Relaxed structures: LaAl0.5Sc0.5O3/Ba0.5Sr0.5GeO3 on LaGaO3(001)

Each layer is strained to the substrate's lattice, and an alloy is one ordered cell. In a superlattice, the layers' middles were held while the interfaces relaxed.

Bulk Ba0.5Sr0.5GeO3, strained in its (001) plane, started from a⁻a⁻c⁻ tilts (Ba0.5Sr0.5GeO3), relaxed in r2SCAN:
{"group": "P2/c", "cell": {"a": 5.509, "b": 5.509, "c": 7.649, "beta": 90.0}, "sites": [["Ba", "2e", 0, 0.5, 0.75], ["Ge", "2a", 0, 0, 0], ["Ge", "2b", 0.5, 0.5, 0], ["O", "2e", 0, 0.0003, 0.25], ["O", "2f", 0.5, 0.4995, 0.25], ["O", "4g", 0.2562, 0.2438, 0.9998], ["O", "4g", 0.2563, 0.2436, 0.5002], ["Sr", "2f", 0.5, 0.0001, 0.25]]}

A superlattice of the two layers (6 Al, 5 Ba, 11 Ge, 13 La, 72 O, 7 Sc and 6 Sr atoms), relaxed in r2SCAN:
120
Lattice="5.509 0 0 0 5.509 0 0.1496 0 46.7029" pbc="T T T"
O 4.313 1.453 0.01
Ba 2.753 0.021 1.932
O 0.06 5.495 1.919
O 2.672 2.771 2.026
Sr 5.487 2.774 2.001
Ge 5.51 0.008 3.841
O 4.162 1.405 3.815
O 4.167 4.111 3.824
O 1.318 1.415 3.871
Ge 2.73 2.767 3.858
O 1.33 4.12 3.88
Ba 2.753 0.005 5.748
O 2.77 2.756 5.746
O 5.492 0.006 5.765
Sr 5.498 2.758 5.756
O 1.343 4.097 7.65
Ge 5.509 0 7.65
O 1.343 1.412 7.65
O 4.166 1.412 7.65
Ge 2.755 2.755 7.65
O 4.166 4.097 7.65
Ba 2.755 0 9.563
O 5.509 0 9.563
O 2.754 2.755 9.563
Sr 5.509 2.755 9.563
Ge 5.509 0 11.475
O 1.343 1.412 11.475
O 4.166 1.412 11.475
Ge 2.755 2.755 11.475
O 1.343 4.097 11.476
O 4.166 4.097 11.475
Ba 2.754 0 13.388
O 5.509 0 13.388
O 2.755 2.754 13.388
Sr 5.509 2.754 13.388
Ge 5.515 0.001 15.307
O 1.337 1.417 15.288
O 4.161 1.417 15.33
Ge 2.745 2.756 15.295
O 1.342 4.097 15.285
O 4.163 4.091 15.328
Ba 2.752 0.004 17.214
O 2.665 2.758 17.227
Sr 5.515 2.76 17.207
O 5.56 5.501 17.216
O 4.18 1.41 19.059
Ge 2.795 2.762 19.119
O 4.131 4.146 19.084
Ge 5.491 0.007 19.158
O 1.407 1.341 19.269
O 1.381 4.133 19.264
O 2.92 2.728 20.936
O 5.305 5.5 20.999
La 2.758 0.03 21.089
Sr 5.534 2.782 21.06
O 1.214 1.439 22.832
O 1.539 4.365 22.791
Sc 2.755 2.729 23.015
Al 5.572 5.49 23.025
O 4.069 1.131 23.197
O 4.382 4.027 23.217
O 0.37 0.024 24.918
La 5.512 2.634 24.944
La 2.808 5.384 24.962
O 2.425 2.818 25.059
O 3.933 1.254 26.652
O 4.28 3.895 26.662
Al 2.801 2.753 26.955
Sc 5.539 5.506 26.956
O 1.313 1.602 27.239
O 1.654 4.249 27.249
La 2.764 0.125 28.918
O 3.192 2.688 28.853
La 5.594 2.878 28.929
O 5.163 5.449 29.014
O 1.217 1.479 30.605
O 1.52 4.339 30.606
Al 5.567 0 30.909
Sc 2.812 2.755 30.909
O 4.104 1.17 31.212
O 4.407 4.03 31.213
O 0.464 0.059 32.804
La 5.541 2.633 32.876
La 2.86 5.387 32.89
O 2.429 2.814 32.963
O 3.994 1.275 34.554
O 4.297 3.924 34.554
Sc 5.59 0 34.858
Al 2.835 2.755 34.858
O 1.373 1.585 35.161
O 1.676 4.234 35.161
La 2.81 0.122 36.825
O 3.241 2.695 36.752
La 0.129 2.876 36.839
O 5.206 5.45 36.912
O 1.268 1.472 38.503
O 1.566 4.331 38.497
Sc 2.866 2.749 38.789
Al 5.61 5.502 38.786
O 4.154 1.166 39.093
O 4.454 4.024 39.09
O 0.493 0.043 40.666
La 5.599 2.614 40.752
O 2.512 2.815 40.836
La 2.902 5.369 40.756
O 3.982 1.203 42.47
O 4.403 3.85 42.495
Al 2.859 2.737 42.72
Sc 0.147 5.487 42.694
O 1.339 1.643 42.945
O 1.787 4.29 42.969
O 3.165 2.676 44.599
O 5.388 0.031 44.726
La 2.891 0.057 44.673
La 5.618 2.776 44.707
O 1.527 1.246 46.428
O 1.362 4.136 46.435
Ge 5.625 0.021 46.644
O 4.252 4.292 46.64
Sc 2.912 2.774 46.673
